Relaxed structures: Cmc21 MoP2(111) on Pnma Sb2S3(100)

4 cells of MoP2(111) on 3 of Sb2S3(100), with [1-10] along [010]; the film is strained by −0.6% and −4.2% in the plane and +1.0% along its normal. The learned potential PET-MAD placed the film on the substrate, for up to three pairs of terminations. DFT then relaxed up to 6 Å on each side of the interface, with the rest of the substrate held and the rest of the film rigid, and the same atoms of each slab alone.

The interface (40 Mo, 80 P, 72 S and 48 Sb atoms), relaxed in r2SCAN+rVV10:
240
Lattice="-11.5166 0 0 -3.8389 -11.2201 0 0 0 50.4" pbc="T T F"
S -14.405 -9.139 7.273
S -10.566 -9.139 7.273
S -6.727 -9.139 7.273
Sb -12.484 -10.792 7.962
Sb -8.645 -10.792 7.962
Sb -4.806 -10.792 7.962
S -12.484 -6.275 8.014
S -8.645 -6.275 8.014
S -4.806 -6.275 8.014
S -10.561 -1.448 9.089
S -6.722 -1.448 9.089
S -2.883 -1.448 9.089
Sb -10.565 -7.391 9.201
Sb -6.726 -7.391 9.201
Sb -2.887 -7.391 9.201
Sb -12.481 -3.622 9.95
Sb -8.642 -3.622 9.95
Sb -4.803 -3.622 9.95
S -12.481 -9.914 10.233
S -8.642 -9.914 10.233
S -4.803 -9.914 10.233
S -10.562 -4.971 10.984
S -6.724 -4.971 10.984
S -2.885 -4.971 10.984
Sb -10.568 -0.419 11.325
Sb -6.729 -0.419 11.325
Sb -2.89 -0.419 11.325
S -8.643 -2.197 12.001
S -4.805 -2.197 12.001
S -0.966 -2.197 12.001
S -10.557 -7.751 13.003
S -6.718 -7.751 13.003
S -2.879 -7.751 13.003
Sb -12.476 -5.997 13.655
Sb -8.637 -5.997 13.655
Sb -4.799 -5.997 13.655
S -12.476 -10.539 13.927
S -8.637 -10.539 13.927
S -4.799 -10.539 13.927
S -10.557 -4.241 14.776
S -6.718 -4.241 14.776
S -2.879 -4.241 14.776
Sb -14.396 -9.272 15.021
Sb -10.557 -9.272 15.021
Sb -6.718 -9.272 15.021
Sb -8.637 -1.948 15.676
Sb -4.799 -1.948 15.676
Sb -0.96 -1.948 15.676
S -12.476 -6.979 15.921
S -8.637 -6.979 15.921
S -4.799 -6.979 15.921
S -10.557 -0.681 16.77
S -6.718 -0.681 16.77
S -2.879 -0.681 16.77
Sb -10.557 -5.224 17.041
Sb -6.718 -5.224 17.041
Sb -2.879 -5.224 17.041
S -12.476 -3.47 17.694
S -8.637 -3.47 17.694
S -4.799 -3.47 17.694
S -14.396 -9.08 18.725
S -10.557 -9.08 18.725
S -6.718 -9.08 18.725
Sb -12.476 -10.834 19.377
Sb -8.637 -10.834 19.377
Sb -4.799 -10.834 19.377
S -12.476 -6.291 19.649
S -8.637 -6.291 19.649
S -4.799 -6.291 19.649
S -10.557 -1.369 20.497
S -6.718 -1.369 20.497
S -2.879 -1.369 20.497
Sb -10.557 -7.558 20.742
Sb -6.718 -7.558 20.742
Sb -2.879 -7.558 20.742
Sb -12.476 -3.662 21.398
Sb -8.637 -3.662 21.398
Sb -4.799 -3.662 21.398
S -12.476 -9.851 21.643
S -8.637 -9.851 21.643
S -4.799 -9.851 21.643
S -10.557 -4.929 22.491
S -6.718 -4.929 22.491
S -2.879 -4.929 22.491
Sb -10.557 -0.387 22.763
Sb -6.718 -0.387 22.763
Sb -2.879 -0.387 22.763
S -8.637 -2.14 23.415
S -4.799 -2.14 23.415
S -0.96 -2.14 23.415
S -10.578 -7.86 24.448
S -2.803 -7.859 24.434
S -6.789 -7.821 24.423
Sb -4.838 -6.009 25.044
Sb -12.471 -6.042 25.074
Sb -8.654 -6.007 25.126
S -8.652 -10.562 25.384
S -4.795 -10.566 25.441
S -12.483 -10.665 25.482
S -6.697 -4.352 26.099
S -2.904 -4.399 26.091
S -10.56 -4.281 26.242
Sb -10.536 -9.256 26.503
Sb -14.437 -9.195 26.509
Sb -6.741 -9.234 26.478
Sb -4.781 -1.783 26.94
Sb -8.635 -1.678 27.028
Sb -0.989 -1.732 27.084
S -4.803 -7.16 27.248
S -12.446 -7.061 27.357
S -8.67 -7.068 27.381
S -6.673 -0.718 28.249
S -2.923 -0.641 28.244
Sb -2.955 -5.281 28.416
S -10.562 -0.767 28.37
Sb -10.574 -5.342 28.477
Sb -6.624 -5.152 28.514
S -4.721 -3.47 28.89
S -12.686 -3.579 29.026
S -8.492 -3.606 29.248
P -4.848 -10.755 31.237
P -10.579 -10.742 31.25
P -5.871 -5.172 31.35
P -11.584 -5.192 31.436
P -4.501 -7.795 31.546
Mo -7.496 -3.32 31.542
Mo -1.64 -3.306 31.515
Mo -12.223 -8.999 31.592
Mo -6.467 -8.992 31.59
P -10.245 -7.809 31.558
P -13.073 -6.733 31.589
P -7.323 -6.731 31.63
P -11.177 -2.163 31.625
P -5.476 -2.183 31.569
P -2.493 -1.046 31.608
P -8.225 -0.999 31.686
Mo -3.707 -5.672 32.332
Mo -9.476 -5.681 32.377
Mo -4.649 -0.063 32.353
Mo -10.404 -0.046 32.357
P -14.447 -8.93 32.508
P -8.681 -8.945 32.523
P -3.864 -3.314 32.486
P -9.648 -3.322 32.594
P -11.523 -9.2 33.834
P -5.766 -9.2 33.831
P -12.494 -3.603 33.824
P -6.733 -3.596 33.838
Mo -13.216 -7.398 34.069
Mo -7.456 -7.399 34.082
P -11.031 -6.293 34.11
P -5.271 -6.282 34.082
Mo -8.397 -1.778 34.09
Mo -2.647 -1.788 34.069
P -6.226 -0.674 34.083
P -0.475 -0.67 34.085
P -2.383 -5.108 34.35
P -12.935 -10.699 34.366
P -7.168 -10.71 34.355
P -8.133 -5.103 34.366
Mo -9.337 -9.722 34.913
Mo -3.584 -9.716 34.912
Mo -10.31 -4.109 34.919
Mo -4.545 -4.112 34.906
P -9.605 -7.364 35.287
P -3.85 -7.358 35.275
P -4.801 -1.753 35.269
P -10.565 -1.742 35.277
P -12.416 -7.671 36.455
P -6.658 -7.671 36.455
P -7.617 -2.061 36.455
P -1.859 -2.061 36.455
P -10.928 -10.363 36.708
P -5.17 -10.363 36.708
Mo -8.305 -5.862 36.707
Mo -2.546 -5.862 36.707
P -11.888 -4.753 36.708
P -6.13 -4.753 36.708
Mo -9.264 -0.252 36.707
Mo -3.506 -0.252 36.707
P -13.819 -9.185 36.962
P -8.06 -9.185 36.962
P -9.02 -3.575 36.962
P -3.262 -3.575 36.962
Mo -10.232 -8.198 37.531
Mo -4.474 -8.198 37.531
Mo -11.192 -2.588 37.531
Mo -5.434 -2.588 37.531
P -10.473 -5.834 37.898
P -4.715 -5.834 37.898
P -11.432 -0.224 37.898
P -5.674 -0.224 37.898
P -13.289 -6.124 39.079
P -7.531 -6.124 39.079
P -8.49 -0.514 39.079
P -2.732 -0.514 39.079
Mo -13.993 -9.938 39.313
Mo -8.235 -9.938 39.313
P -11.852 -8.803 39.293
P -6.094 -8.803 39.293
Mo -9.194 -4.328 39.313
Mo -3.436 -4.328 39.313
P -7.053 -3.193 39.293
P -1.295 -3.193 39.293
P -8.938 -7.626 39.589
P -3.179 -7.626 39.589
P -9.897 -2.016 39.589
P -4.139 -2.016 39.589
Mo -11.121 -6.656 40.127
Mo -5.363 -6.656 40.127
Mo -6.323 -1.046 40.127
Mo -0.565 -1.046 40.127
P -10.428 -9.891 40.455
P -4.67 -9.891 40.455
P -11.387 -4.28 40.455
P -5.629 -4.28 40.455
P -13.248 -10.203 41.776
P -7.49 -10.203 41.776
Mo -9.117 -8.366 41.839
Mo -3.359 -8.366 41.839
P -8.449 -4.593 41.776
P -2.691 -4.593 41.776
Mo -10.076 -2.756 41.839
Mo -4.318 -2.756 41.839
P -12.702 -7.247 42.175
P -6.944 -7.247 42.175
P -7.904 -1.637 42.175
P -2.146 -1.637 42.175
P -9.871 -6.16 42.268
P -4.113 -6.16 42.268
P -10.831 -0.55 42.268
P -5.073 -0.55 42.268
Mo -11.002 -10.614 42.547
Mo -5.244 -10.614 42.547
Mo -11.962 -5.004 42.547
Mo -6.204 -5.004 42.547
P -11.157 -8.423 43.204
P -5.399 -8.423 43.204
P -12.117 -2.813 43.204
P -6.358 -2.813 43.204

The strained slab of Cmc21 MoP2(111) alone (40 Mo and 80 P atoms), relaxed in r2SCAN+rVV10:
120
Lattice="-11.5166 0 0 -3.8389 -11.2201 0 0 0 25.6" pbc="T T F"
P -10.611 -10.843 6.808
P -4.853 -10.844 6.808
P -11.571 -5.233 6.808
P -5.813 -5.233 6.808
P -10.249 -7.875 7.11
P -4.492 -7.875 7.111
P -11.209 -2.264 7.111
P -5.451 -2.264 7.11
Mo -12.217 -9.058 7.163
Mo -6.459 -9.058 7.163
P -13.039 -6.767 7.173
P -7.281 -6.767 7.173
Mo -7.418 -3.448 7.163
Mo -1.66 -3.448 7.163
P -8.24 -1.157 7.173
P -2.482 -1.157 7.173
Mo -9.457 -5.744 7.886
Mo -3.698 -5.744 7.886
Mo -10.416 -0.134 7.886
Mo -4.658 -0.134 7.886
P -14.439 -9.009 8.071
P -8.681 -9.009 8.071
P -9.64 -3.399 8.071
P -3.882 -3.399 8.071
P -11.525 -9.271 9.395
P -5.766 -9.271 9.395
P -12.484 -3.661 9.395
P -6.726 -3.661 9.395
Mo -13.209 -7.465 9.629
Mo -7.45 -7.466 9.629
P -11.029 -6.35 9.63
P -5.271 -6.35 9.63
Mo -8.41 -1.855 9.629
Mo -2.652 -1.855 9.629
P -6.23 -0.74 9.63
P -0.472 -0.74 9.63
P -12.933 -10.779 9.898
P -7.175 -10.779 9.898
P -8.135 -5.169 9.898
P -2.376 -5.169 9.898
Mo -9.34 -9.788 10.46
Mo -3.582 -9.788 10.46
Mo -10.3 -4.178 10.46
Mo -4.542 -4.178 10.46
P -9.603 -7.424 10.82
P -3.845 -7.424 10.82
P -10.563 -1.814 10.82
P -4.805 -1.814 10.82
P -12.416 -7.74 12.002
P -6.657 -7.74 12.002
P -7.617 -2.13 12.002
P -1.859 -2.13 12.002
P -10.928 -10.432 12.255
P -5.17 -10.432 12.255
Mo -8.304 -5.931 12.254
Mo -2.546 -5.931 12.254
P -11.888 -4.822 12.255
P -6.13 -4.822 12.255
Mo -9.264 -0.321 12.254
Mo -3.506 -0.321 12.254
P -13.819 -9.254 12.508
P -8.06 -9.254 12.508
P -9.02 -3.644 12.508
P -3.262 -3.644 12.508
Mo -10.232 -8.267 13.077
Mo -4.474 -8.267 13.077
Mo -11.192 -2.657 13.077
Mo -5.434 -2.657 13.077
P -10.473 -5.903 13.444
P -4.714 -5.903 13.444
P -11.432 -0.293 13.444
P -5.674 -0.293 13.444
P -13.289 -6.193 14.626
P -7.531 -6.193 14.626
P -8.49 -0.583 14.626
P -2.732 -0.583 14.626
P -11.852 -8.872 14.84
P -6.093 -8.872 14.84
P -7.053 -3.262 14.84
P -1.295 -3.262 14.84
Mo -13.993 -10.007 14.859
Mo -8.234 -10.007 14.859
Mo -9.194 -4.397 14.859
Mo -3.436 -4.397 14.859
P -8.937 -7.695 15.135
P -3.179 -7.695 15.135
P -9.897 -2.085 15.135
P -4.139 -2.085 15.135
Mo -11.121 -6.725 15.673
Mo -5.363 -6.725 15.673
Mo -6.323 -1.115 15.673
Mo -0.565 -1.115 15.673
P -10.428 -9.959 16.002
P -4.669 -9.959 16.002
P -11.387 -4.349 16.002
P -5.629 -4.349 16.002
P -13.248 -10.271 17.322
P -7.49 -10.271 17.322
P -8.449 -4.661 17.322
P -2.691 -4.661 17.322
Mo -9.117 -8.434 17.386
Mo -3.358 -8.434 17.386
Mo -10.076 -2.825 17.386
Mo -4.318 -2.825 17.386
P -12.702 -7.316 17.722
P -6.944 -7.316 17.722
P -7.904 -1.706 17.722
P -2.145 -1.706 17.722
P -9.871 -6.229 17.814
P -4.113 -6.229 17.814
P -10.831 -0.619 17.814
P -5.072 -0.619 17.814
Mo -11.002 -10.683 18.094
Mo -5.244 -10.683 18.094
Mo -11.962 -5.073 18.094
Mo -6.204 -5.073 18.094
P -11.157 -8.492 18.751
P -5.398 -8.492 18.751
P -12.116 -2.881 18.751
P -6.358 -2.881 18.751
